Computed properties of AlGa3GeSb2Te (Cm)

This crystal was modelled from Ga4GeSb2Te (I-42m; itself a constructed crystal) by replacing 25% of the Ga by Al in an ordered pattern.

Method
The geometry is from HSE06 (our DFT code, 420 eV cutoff) under symmetry constraints. Values from r2SCAN (our DFT code) and the machine-learned potential MACE-MPA-0 follow a separate relaxation.

Computing times, on virtual CPUs of a shared AMD EPYC server
Method | k-points | One run
HSE06 (our DFT code) | 4×4×4 | 2 min on 2 CPUs
r2SCAN (our DFT code) | 5×5×5 | 2.1 min on 1 CPU
r2SCAN+D3(BJ) (our DFT code) | 5×5×5 | 76 s on 1 CPU
MACE-MPA-0 | n/a | under 1 s on 1 CPU
One run is the wall time to compute the 8-atom cell from scratch, at fixed geometry with those k-points, plus any analysis of its bands, orbitals and charges, which differs between methods. Semilocal runs correct the energies, forces and stresses of HSE06 (our DFT code) for a coarse k-mesh, and a single run's time leaves them out.

Spin-orbit coupling is left out of the properties listed below, though the crystal holds Sb and Te.

Structure
The crystal is monoclinic (Cm). Its primitive cell in JSON:
{"lattice_angstrom": [[-3.0248, 3.0248, 6.0639], [3.0407, -3.0407, 6.0798], [3.0286, 3.0445, -6.0718]], "species": ["Al", "Ga", "Ga", "Ga", "Ge", "Sb", "Sb", "Te"], "fractional": [[0.8864, 0.3557, 0.0], [0.654, 0.648, 0.5472], [0.3506, 0.8965, 0.0], [0.1067, 0.1008, 0.4528], [0.9999, 0.0026, 0.0], [0.2522, 0.7479, 0.4999], [0.7523, 0.248, 0.5001], [0.498, 0.5006, 0.0]]}

Properties
Band gap (eV): HSE06 gives 0.90, r2SCAN gives 0.59
Formation energy (eV/atom): HSE06 gives −0.254, r2SCAN gives −0.240, MACE-MPA-0 gives −0.165
Volume per atom (Å³): HSE06 gives 27.96, r2SCAN gives 27.84, MACE-MPA-0 gives 28.60
Bulk modulus (GPa): MACE-MPA-0 gives 48

In HSE06 the gap is indirect. WC in the program Quantum ESPRESSO disagrees on the band gap, giving 0.21 eV. PBEsol in our DFT code disagrees on the band gap, giving 0.26 eV.

Stability
At 0 K, HSE06 finds no imaginary vibration at the zone centre.